Relaxed structures: R-3m KLaO2(10-14) on Fd-3m Si(100)

1 cell of KLaO2(10-14) on 2 of Si(100), with [1-210] along [011]; the film is strained by +3.7% and +2.4% in the plane and −1.9% along its normal. The learned potential PET-MAD placed the film on the substrate, for up to three pairs of terminations. DFT then relaxed up to 6 Å on each side of the interface, with the rest of the substrate held and the rest of the film rigid, and the same atoms of each slab alone.

The interface (4 H, 7 K, 7 La, 14 O and 34 Si atoms), relaxed in r2SCAN+rVV10:
66
Lattice="3.8403 0 0 0 7.6806 0 0 0 53.76" pbc="T T F"
H 1.923 1.66 6.825
H 1.923 5.5 6.825
H 1.915 3.691 7.975
H 1.915 7.531 7.975
Si 1.92 2.223 8.199
Si 1.92 6.063 8.199
Si 3.839 1.895 9.49
Si 3.839 5.736 9.49
Si 0 3.818 10.847
Si 0 7.658 10.847
Si 1.92 0.002 12.203
Si 1.92 3.842 12.203
Si 1.92 1.92 13.557
Si 1.92 5.76 13.557
Si 0 1.92 14.915
Si 0 5.76 14.915
Si 0 0 16.273
Si 0 3.84 16.273
Si 1.92 0 17.631
Si 1.92 3.84 17.631
Si 1.92 1.92 18.988
Si 1.92 5.76 18.988
Si 0 1.92 20.346
Si 0 5.76 20.346
Si 0 0 21.704
Si 0 3.84 21.704
Si 1.92 0 23.062
Si 1.92 3.84 23.062
Si 1.92 1.92 24.419
Si 1.92 5.76 24.419
Si 0.001 1.931 25.778
Si 0.001 5.749 25.793
Si 3.817 0.01 27.125
Si 3.826 3.829 27.176
Si 1.899 0.009 28.485
Si 1.905 3.826 28.555
Si 2.537 5.769 29.729
Si 2.55 1.904 29.78
La 0.279 7.637 31.286
O 2.016 5.971 31.398
O 2.022 1.728 31.477
K 0.358 3.87 31.494
O 0.228 0.236 33.748
La 2.146 1.793 33.972
K 2.18 5.673 33.986
O 0.221 3.357 34.164
O 2.148 2.059 36.365
La 0.227 3.648 36.541
K 0.226 7.493 36.545
O 2.144 5.241 36.717
O 0.228 3.93 38.949
K 2.146 1.683 39.129
La 2.147 5.519 39.125
O 0.224 7.112 39.301
O 2.148 5.8 41.533
K 0.226 3.554 41.714
La 0.227 7.39 41.709
O 2.144 1.302 41.885
O 0.227 7.641 44.118
La 2.144 1.526 44.323
K 2.145 5.413 44.262
O 0.225 3.149 44.504
O 2.144 1.796 46.644
La 0.226 3.471 46.799
O 2.141 4.888 46.86
K 0.229 7.212 46.946

The strained slab of R-3m KLaO2(10-14) alone (7 K, 7 La and 14 O atoms), relaxed in r2SCAN+rVV10:
28
Lattice="3.8403 0 0 0 7.6806 0 0 0 28.8" pbc="T T F"
K 0.247 3.837 6.597
O 2.167 6.161 6.663
La 0.247 7.584 6.73
O 2.167 1.559 6.862
O 0.247 0.213 9.015
La 2.167 1.844 9.199
K 2.168 5.649 9.266
O 0.248 3.406 9.388
O 2.169 2.072 11.636
La 0.248 3.661 11.812
K 0.247 7.506 11.816
O 2.165 5.254 11.988
O 0.249 3.943 14.22
K 2.167 1.697 14.4
La 2.168 5.532 14.396
O 0.245 7.125 14.572
O 2.169 5.814 16.804
K 0.247 3.568 16.984
La 0.248 7.403 16.98
O 2.165 1.315 17.156
O 0.248 7.654 19.389
K 2.166 5.426 19.533
La 2.166 1.539 19.594
O 0.246 3.162 19.775
O 2.166 1.809 21.915
La 0.247 3.484 22.07
O 2.162 4.901 22.131
K 0.25 7.225 22.217
